Relaxed point defects in Ag11V4O16 (P1)

Each is one defect in a periodic cell, named by the atoms that it adds and removes. Nearby atoms may have rearranged, and its site needn't be the most stable one. Unless it was free, the lattice is the bulk crystal's, which may come from another functional.

One O vacancy (Ag22O31V8, net moment 0.8 μB), relaxed in r2SCAN+U:
61
Lattice="0.036 -9.8468 -0.0197 -10.0818 0.039 -0.0184 4.3248 -0.0349 -9.165" pbc="T T T"
Ag -0.761 -7.493 -9.184
Ag -0.682 -2.551 -9.128
Ag 1.288 -9.552 -8.43
O 3.078 -6.477 -8.407
Ag -3.749 -2.301 -8.383
Ag -3.724 -7.089 -8.328
O -2.033 -8.921 -8.229
Ag 1.19 -4.773 -8.239
O 2.862 -1.656 -8.165
O -2.085 -4.036 -8.011
O -5.525 -8.607 -7.355
O -0.432 -1.206 -7.317
O -5.515 -3.588 -7.17
V 3.265 -7.538 -7.025
O -0.41 -5.992 -6.995
V -1.79 -0.156 -6.949
V 3.193 -2.654 -6.814
O 1.811 -8.403 -6.708
V -1.844 -5.043 -6.704
O -3.212 -1.106 -6.7
O -3.223 -6.108 -6.474
O 1.82 -3.671 -6.464
O -6.472 -6.553 -5.663
Ag -4.803 -9.635 -5.577
O -1.409 -9.106 -5.526
Ag 0.07 -2.28 -5.486
O -6.587 -1.599 -5.462
Ag -4.878 -4.632 -5.408
Ag 0.166 -7.147 -5.342
O -1.652 -4.114 -5.261
Ag -2.851 -7.366 -4.626
Ag 2.138 -4.915 -4.569
Ag -7.908 -0.006 -4.602
Ag -2.895 -2.495 -4.514
Ag -5.904 -7.629 -3.866
O -4.144 -0.862 -3.758
O 0.929 -8.283 -3.712
Ag -0.911 -0.307 -3.707
O -4.351 -5.704 -3.599
O 0.623 -3.315 -3.638
Ag -5.959 -2.653 -3.642
Ag -0.757 -5.291 -3.349
O -7.566 -6.144 -2.759
O -2.504 -8.609 -2.74
O -7.687 -1.393 -2.63
V 1.147 -7.092 -2.487
V -3.888 -9.658 -2.411
O -2.457 -4.022 -2.417
V 1.027 -2.331 -2.266
O -5.275 -8.72 -2.16
V -3.995 -4.803 -2.184
O -5.208 -3.627 -1.884
O -0.314 -1.254 -1.874
Ag -1.776 -7.417 -1.12
O -9.046 -7.723 -0.961
O -3.617 -0.774 -1.009
O -8.786 -3.348 -0.937
O -3.839 -5.875 -0.833
Ag -1.987 -2.733 -0.775
Ag 0.057 -4.961 -0.169
Ag -9.978 -9.802 -0.092
